Relaxed surfaces of Na3BO3 (R-3c)

Miller indices refer to the conventional cell with roughly a = 8.7 Å, c = 16.6 Å. A slab's termination, or an adsorbate's site, needn't be the most stable one. Unless it was free, the lattice is the bulk crystal's, which may come from another functional.

A (01-12) slab (8 B, 24 Na and 24 O atoms), relaxed in r2SCAN:
56
Lattice="7.5063 0 0 0 8.4376 0 0 0 24.5067" pbc="T T F"
O 4.563 0.821 7.672
Na 2.53 1.851 7.652
Na 6.283 2.368 7.652
O 0.81 3.398 7.672
Na 6.827 5.312 8.053
Na 3.074 7.345 8.053
O 1.595 5.614 8.304
O 5.348 7.043 8.304
B 1.657 4.239 8.387
B 5.41 8.417 8.387
O 6.301 0.575 9.306
O 2.548 3.643 9.306
Na 4.184 5.286 9.398
Na 0.431 7.37 9.398
O 2.108 0.493 9.588
Na 0.501 2.086 9.589
Na 4.254 2.133 9.589
O 5.862 3.726 9.588
B 6.709 4.233 10.565
B 2.956 8.423 10.565
O 6.918 5.601 10.666
O 3.165 7.055 10.666
Na 1.71 5.317 10.821
Na 5.463 7.34 10.821
O 3.652 0.851 11.411
O 7.405 3.368 11.411
Na 5.989 1.523 11.591
Na 2.236 2.696 11.591
Na 7.248 5.742 12.915
Na 3.495 6.914 12.915
O 2.079 5.07 13.096
O 5.832 7.587 13.096
Na 4.022 1.098 13.685
Na 0.268 3.121 13.685
O 6.32 1.382 13.841
O 2.567 2.836 13.841
B 6.528 0.015 13.942
B 2.775 4.204 13.942
O 3.623 4.712 14.918
Na 5.23 6.304 14.918
Na 1.477 6.352 14.918
O 7.376 7.945 14.918
Na 1.548 1.068 15.109
Na 5.301 3.151 15.109
O 6.937 4.794 15.201
O 3.184 7.862 15.201
B 4.074 0.02 16.12
B 0.321 4.198 16.12
O 4.136 1.395 16.202
O 0.383 2.824 16.202
Na 6.411 1.093 16.454
Na 2.657 3.126 16.454
O 1.168 5.04 16.835
O 4.922 7.617 16.835
Na 3.201 6.069 16.855
Na 6.955 6.587 16.855

A (10-14) slab (12 B, 36 Na and 36 O atoms), relaxed in r2SCAN with the first 32 atoms held:
84
Lattice="8.4376 0 0 0 11.2933 0 0 0 25.9055" pbc="T T F"
Na 1.087 1.509 11.105
Na 6.359 1.509 11.105
Na 2.079 7.155 11.105
Na 7.351 7.155 11.105
O 5.082 3.276 11.964
Na 5.289 5.556 12.042
O 3.356 8.922 11.964
Na 3.149 11.203 12.042
O 2.843 2.509 12.413
O 5.594 8.156 12.413
B 4.219 2.346 12.535
Na 2.653 4.815 12.477
B 4.219 7.993 12.535
Na 5.785 10.462 12.477
O 7.925 1.14 12.737
O 0.513 6.786 12.737
O 4.731 1.22 13.169
O 3.706 6.867 13.169
B 0 0.013 13.371
Na 6.872 3.191 13.429
B 0 5.66 13.371
Na 1.566 8.838 13.429
O 7.062 5.497 13.493
O 1.376 11.144 13.493
Na 1.07 2.45 13.863
O 0.863 4.731 13.942
Na 7.368 8.097 13.863
O 7.575 10.378 13.942
Na 3.132 0.851 14.8
Na 6.298 0.851 14.8
Na 2.14 6.498 14.8
Na 5.306 6.498 14.8
Na 6.193 2.241 7.565
Na 2.244 7.887 7.565
Na 1.352 0.475 8.3
O 7.468 3.899 8.321
Na 7.085 6.122 8.3
O 0.969 9.546 8.321
O 7.902 1.561 8.787
O 0.535 7.208 8.787
B 8.25 2.915 8.933
B 0.188 8.562 8.933
Na 1.351 5.212 9.034
Na 7.087 10.858 9.034
O 4.717 1.882 9.087
O 3.72 7.528 9.087
B 4.232 0.724 9.664
O 0.893 3.227 9.7
B 4.206 6.37 9.664
O 7.545 8.874 9.7
Na 5.556 3.949 9.781
Na 2.882 9.596 9.781
O 2.867 0.561 9.859
O 5.571 6.208 9.859
O 3.341 5.387 10.144
O 5.097 11.034 10.144
Na 3.046 3.048 10.151
Na 5.391 8.694 10.151
O 7.506 2.614 15.583
O 0.932 8.261 15.583
Na 7.53 4.852 15.705
Na 0.908 10.499 15.705
B 8.335 1.723 16.235
O 1.274 1.87 16.208
B 0.103 7.369 16.235
O 7.164 7.517 16.208
Na 1.99 4.246 16.336
Na 6.447 9.892 16.336
O 4.567 0.108 16.44
O 3.87 5.755 16.44
O 7.742 0.629 16.882
O 0.696 6.276 16.882
B 4.537 4.7 17.084
B 3.901 10.347 17.084
Na 5.891 2.328 17.186
Na 2.546 7.975 17.186
O 3.932 3.482 17.252
O 4.506 9.129 17.252
Na 3.097 1.529 17.433
Na 5.341 7.176 17.433
O 5.854 4.893 17.52
O 2.584 10.54 17.52
Na 0.805 0.079 18.319
Na 7.633 5.725 18.319

A (01-15) slab (16 B, 48 Na and 48 O atoms), relaxed in r2SCAN with the first 38 atoms held:
112
Lattice="8.4376 0 0 4.2188 13.4511 0 0 0 27.252" pbc="T T F"
B 8.438 1.554 11.35
Na 1.566 4.713 11.699
O 5.082 8.58 11.691
O 0.513 0.393 11.919
Na 7.368 3.935 12.064
Na 9.508 10.613 12.086
O 3.706 0.704 12.23
O 3.356 5.968 12.459
Na 6.872 9.835 12.451
O 5.594 5.164 12.836
B 8.438 12.994 12.799
Na 2.14 2.257 12.85
Na 5.306 2.257 12.85
B 4.219 4.971 12.901
O 9.813 12.801 12.865
Na 2.653 8.131 13.25
O 7.575 11.998 13.242
O 3.706 3.811 13.471
Na 7.368 0.579 13.637
Na 5.289 7.353 13.615
O 8.95 4.121 13.781
O 9.301 9.386 14.01
Na 5.785 13.252 14.002
O 7.062 2.768 14.416
B 8.438 2.961 14.35
Na 2.079 5.675 14.402
Na 7.351 5.675 14.402
O 7.062 8.582 14.387
B 8.438 8.389 14.453
O 0.863 1.964 14.793
Na 10.004 11.548 14.801
O 8.95 7.228 15.022
Na 5.289 3.997 15.188
Na 7.368 10.77 15.166
O 3.706 7.539 15.333
Na 2.653 3.219 15.553
O 11.793 12.803 15.561
B 4.219 6.378 15.902
Na 9.622 7.236 7.518
Na 9.036 13.342 7.901
O 5.188 4.043 8.02
O 4.919 9.422 8.028
Na 6.287 5.914 8.075
O 2.743 8.443 8.24
B 4.342 2.993 8.329
O 2.968 3.136 8.282
B 4.13 8.343 8.317
Na 3.407 5.358 8.373
O 4.886 1.813 8.838
Na 5.944 11.127 8.844
O 4.678 7.172 8.867
O 7.988 7.243 9.008
Na 11.559 10.543 9.009
Na 9.489 3.686 9.058
O 7.523 12.566 9.328
Na 6.617 3.083 9.476
O 9.864 5.868 9.582
B 8.489 6.09 9.593
Na 6.376 8.699 9.623
O 9.788 11.819 9.599
Na 9.499 8.925 9.726
B 8.42 11.588 9.749
Na 2.777 1.406 9.861
O 7.625 5.127 10.08
O 7.935 10.421 10.327
Na 3.109 7.242 10.524
Na 5.334 0.51 10.594
O 4.745 10.803 10.816
O 0.877 2.53 10.899
Na 5.707 6.35 10.878
O 7.067 1.771 11.321
O 11.285 9.414 11.314
B 4.235 9.604 11.286
Na 6.32 12.411 11.319
Na 11.586 12.292 11.351
O 5.59 6.161 15.931
Na 10.555 8.972 15.933
Na 5.29 9.091 15.901
O 5.591 11.969 15.938
B 4.202 11.78 15.966
Na 6.949 1.582 16.374
O 3.341 5.402 16.353
O 3.692 10.58 16.436
Na 1.11 0.69 16.728
Na 7.322 7.422 16.658
O 8.94 10.962 16.925
O 5.032 2.805 17.172
Na 9.879 6.526 17.391
B 8.455 9.795 17.503
Na 7.376 12.459 17.526
Na 10.499 12.684 17.629
B 4.167 1.842 17.659
O 2.793 2.064 17.67
O 7.088 9.564 17.653
Na 6.039 4.849 17.776
O 9.352 8.817 17.924
O 4.669 0.689 18.244
Na 3.167 4.246 18.194
Na 5.316 10.841 18.243
O 7.979 0.76 18.385
O 7.77 6.119 18.414
Na 10.931 10.256 18.408
Na 0.811 2.574 18.878
B 8.314 4.939 18.923
B 4.308 13.04 18.935
O 9.688 4.796 18.97
O 5.694 12.94 19.012
Na 6.369 2.018 19.177
O 7.468 3.889 19.232
O 11.956 11.962 19.224
Na 7.839 8.042 19.351
Na 3.034 0.696 19.734

A (10-14) slab (12 B, 36 Na and 36 O atoms), relaxed in r2SCAN with the first 32 atoms held:
84
Lattice="8.4376 0 0 0 11.2933 0 0 0 25.9055" pbc="T T F"
Na 1.087 1.509 11.105
Na 6.359 1.509 11.105
Na 2.079 7.155 11.105
Na 7.351 7.155 11.105
O 5.082 3.276 11.964
Na 5.289 5.556 12.042
O 3.356 8.922 11.964
Na 3.149 11.203 12.042
O 2.843 2.509 12.413
O 5.594 8.156 12.413
B 4.219 2.346 12.535
Na 2.653 4.815 12.477
B 4.219 7.993 12.535
Na 5.785 10.462 12.477
O 7.925 1.14 12.737
O 0.513 6.786 12.737
O 4.731 1.22 13.169
O 3.706 6.867 13.169
B 0 0.013 13.371
Na 6.872 3.191 13.429
B 0 5.66 13.371
Na 1.566 8.838 13.429
O 7.062 5.497 13.493
O 1.376 11.144 13.493
Na 1.07 2.45 13.863
O 0.863 4.731 13.942
Na 7.368 8.097 13.863
O 7.575 10.378 13.942
Na 3.132 0.851 14.8
Na 6.298 0.851 14.8
Na 2.14 6.498 14.8
Na 5.306 6.498 14.8
Na 6.23 2.23 7.645
Na 5.092 7.913 7.599
O 7.423 3.946 8.334
Na 1.304 0.608 8.384
O 6.958 8.564 8.366
Na 7.293 6.165 8.457
O 0.55 9.816 8.592
B 8.305 8.639 8.755
Na 1.622 5.552 8.94
Na 7.023 10.872 8.915
B 8.286 3.039 8.955
O 7.879 1.689 9.072
O 4.697 1.808 9.084
O 3.596 7.407 9.075
O 0.435 7.524 9.39
O 1.056 3.408 9.458
B 4.251 0.64 9.683
B 4.192 6.328 9.714
Na 2.442 9.376 9.655
Na 5.57 3.94 9.784
O 5.572 6.249 9.819
O 2.896 0.412 9.855
Na 3.084 3.046 10.141
Na 5.191 8.758 10.213
O 5.176 11.021 10.208
O 3.413 5.351 10.299
O 0.806 8.302 15.607
O 7.481 2.632 15.698
Na 7.465 4.895 15.692
Na 1.135 10.607 15.765
O 1.323 1.948 16.051
O 7.084 7.404 16.087
Na 7.086 9.713 16.121
B 8.405 1.72 16.223
B 0.027 7.325 16.192
Na 1.777 4.277 16.25
O 3.163 10.245 16.448
O 3.783 6.129 16.515
O 7.96 0.551 16.821
O 4.777 0.671 16.833
O 0.622 6.246 16.831
Na 5.633 2.781 16.991
Na 2.597 8.101 16.965
B 4.371 10.614 16.951
B 4.351 5.014 17.15
O 3.669 3.837 17.313
Na 5.363 7.489 17.448
Na 2.915 1.752 17.521
O 5.698 5.089 17.54
O 5.233 9.707 17.571
Na 6.427 0.13 18.261
Na 7.564 5.74 18.307

A (01-12) slab (12 B, 36 Na and 36 O atoms), relaxed in r2SCAN with the first 36 atoms held:
84
Lattice="7.5063 0 0 0 8.4376 0 0 0 30.066" pbc="T T F"
O 3.712 0.863 11.364
O 7.465 3.356 11.364
Na 6.008 1.566 11.537
Na 2.255 2.653 11.537
Na 7.23 5.785 12.969
Na 3.476 6.872 12.969
O 2.019 5.082 13.143
O 5.773 7.575 13.143
Na 4.034 1.07 13.623
Na 0.281 3.149 13.623
O 6.349 1.376 13.819
O 2.596 2.843 13.819
B 6.497 0 13.958
B 2.744 4.219 13.958
Na 1.484 1.087 15.033
Na 5.237 3.132 15.033
O 3.566 4.731 14.956
Na 5.237 6.298 15.033
Na 1.484 6.359 15.033
O 7.319 7.925 14.956
O 6.908 4.731 15.11
O 3.155 7.925 15.11
B 3.976 0 16.108
B 0.223 4.219 16.108
O 4.125 1.376 16.247
O 0.371 2.843 16.247
Na 6.439 1.07 16.443
Na 2.686 3.149 16.443
O 0.948 5.082 16.923
O 4.701 7.575 16.923
Na 3.244 5.785 17.097
Na 6.997 6.872 17.097
Na 4.465 1.566 18.529
Na 0.712 2.653 18.529
O 6.762 0.863 18.702
O 3.008 3.356 18.702
Na 2.543 1.858 7.626
Na 6.297 2.36 7.626
O 4.573 0.814 7.656
O 0.819 3.405 7.656
Na 6.818 5.318 8.048
Na 3.065 7.338 8.048
O 1.575 5.621 8.32
O 5.328 7.036 8.32
B 1.659 4.247 8.381
B 5.413 8.409 8.381
O 6.318 0.569 9.284
O 2.565 3.65 9.284
Na 4.198 5.294 9.435
Na 0.445 7.362 9.435
Na 0.514 2.079 9.548
Na 4.267 2.14 9.548
O 2.121 0.497 9.589
O 5.874 3.722 9.589
B 6.727 4.23 10.563
B 2.973 8.427 10.563
O 6.894 5.599 10.705
O 3.141 7.058 10.705
Na 1.693 5.298 10.854
Na 5.447 7.358 10.854
Na 1.274 5.298 19.212
Na 5.027 7.358 19.212
O 3.579 5.599 19.361
O 7.332 7.058 19.361
B 3.747 4.23 19.503
B 7.5 8.427 19.503
O 0.846 0.497 20.477
Na 2.453 2.079 20.518
Na 6.206 2.14 20.518
O 4.599 3.722 20.477
Na 6.275 5.294 20.631
Na 2.522 7.362 20.631
O 4.156 0.569 20.782
O 0.403 3.65 20.782
B 1.308 4.247 21.686
O 1.392 5.621 21.746
O 5.145 7.036 21.746
B 5.061 8.409 21.686
Na 3.655 5.318 22.018
Na 7.408 7.338 22.018
O 5.901 0.814 22.41
Na 0.424 1.858 22.44
Na 4.177 2.36 22.44
O 2.148 3.405 22.41
